Relaxed surfaces of Cd3AgTe4 (I-42m)

Miller indices refer to the conventional cell with roughly a = 6.5 Å, c = 12.9 Å. A slab's termination, or an adsorbate's site, needn't be the most stable one. Unless it was free, the lattice is the bulk crystal's, which may come from another functional.

A (103) slab (6 Ag, 18 Cd and 24 Te atoms), relaxed in r2SCAN with the first 18 atoms held:
48
Lattice="6.5057 0 0 0 23.4082 0 0 0 25.1756" pbc="T T F"
Cd 3.253 6.28 10.792
Cd 0 17.984 10.792
Te 4.908 8.536 11.203
Te 1.655 20.241 11.203
Cd 3.253 10.776 11.69
Cd 0 22.48 11.69
Te 1.598 1.358 12.146
Te 4.851 13.062 12.146
Ag 0 3.568 12.588
Ag 3.253 15.272 12.588
Te 1.598 5.777 13.03
Te 4.851 17.481 13.03
Cd 0 8.064 13.486
Cd 3.253 19.768 13.486
Te 1.655 10.303 13.973
Te 4.908 22.007 13.973
Cd 3.253 0.856 14.384
Cd 0 12.56 14.384
Te 1.945 2.222 7.398
Te 4.16 13.052 7.994
Te 2.163 6.678 8.194
Cd 0.074 0.61 8.322
Te 5.147 17.885 8.297
Cd 0.667 4.425 8.655
Cd 3.669 15.683 8.985
Te 2.161 11.407 9.081
Ag 3.707 19.78 9.502
Te 4.672 22.578 9.463
Ag 0.405 8.054 9.562
Cd 6.482 13.115 9.84
Cd 3.293 1.67 9.891
Te 4.967 3.952 10.307
Te 1.389 15.509 10.537
Te 4.642 3.331 14.638
Te 1.714 14.888 14.869
Cd 3.229 5.724 15.336
Cd 0.041 17.17 15.284
Ag 3.658 10.785 15.614
Te 1.419 19.67 15.713
Ag 0.454 22.468 15.673
Te 5.414 7.433 16.095
Cd 0.416 3.157 16.191
Cd 3.92 14.415 16.521
Te 1.894 0.955 16.879
Cd 3.327 18.229 16.854
Te 5.415 12.162 16.981
Te 0.907 5.788 17.181
Te 5.198 16.617 17.778

A (103) slab with O2H added as an adsorbate (6 Ag, 18 Cd, 1 H, 2 O and 24 Te atoms), relaxed in r2SCAN with the first 25 atoms held:
51
Lattice="6.5057 0 0 0 23.4082 0 0 0 25.1756" pbc="T T F"
Te 1.945 2.222 6.148
Te 4.16 13.052 6.744
Te 2.163 6.678 6.944
Te 5.147 17.885 7.047
Cd 0.074 0.61 7.072
Cd 0.667 4.425 7.405
Cd 3.669 15.683 7.735
Te 2.161 11.407 7.831
Te 4.672 22.578 8.213
Ag 0.405 8.054 8.312
Ag 3.707 19.78 8.252
Cd 3.293 1.67 8.641
Cd 6.482 13.115 8.59
Te 4.967 3.952 9.057
Te 1.389 15.509 9.287
Cd 3.253 6.28 9.542
Cd 0 17.984 9.542
Te 4.908 8.536 9.953
Te 1.655 20.241 9.953
Cd 3.253 10.776 10.44
Cd 0 22.48 10.44
Te 1.598 1.358 10.896
Te 4.851 13.062 10.896
Ag 0 3.568 11.338
Ag 3.253 15.272 11.338
Te 1.622 5.8 11.82
Te 4.865 17.475 11.875
Cd 0.052 8.134 12.166
Cd 3.181 19.718 12.27
Te 1.619 10.386 12.642
Te 4.886 21.985 12.752
Cd 3.002 0.618 13.242
Cd 6.444 12.657 13.212
Te 4.649 3.041 13.376
Cd 3.864 5.656 13.456
Te 1.73 14.886 13.652
Cd 0.044 17.138 14.122
Ag 3.596 10.791 14.328
Te 1.418 19.629 14.546
Ag 0.341 22.405 14.548
Te 5.424 7.496 14.812
Cd 0.232 2.739 15.055
Te 1.036 5.73 15.27
Cd 3.889 14.358 15.339
Cd 3.333 18.153 15.63
Te 1.888 0.752 15.846
Te 5.362 12.072 15.769
Te 5.184 16.541 16.602
O 0.652 5.311 17.212
O 6.422 4.045 17.313
H 0.496 3.571 17.929
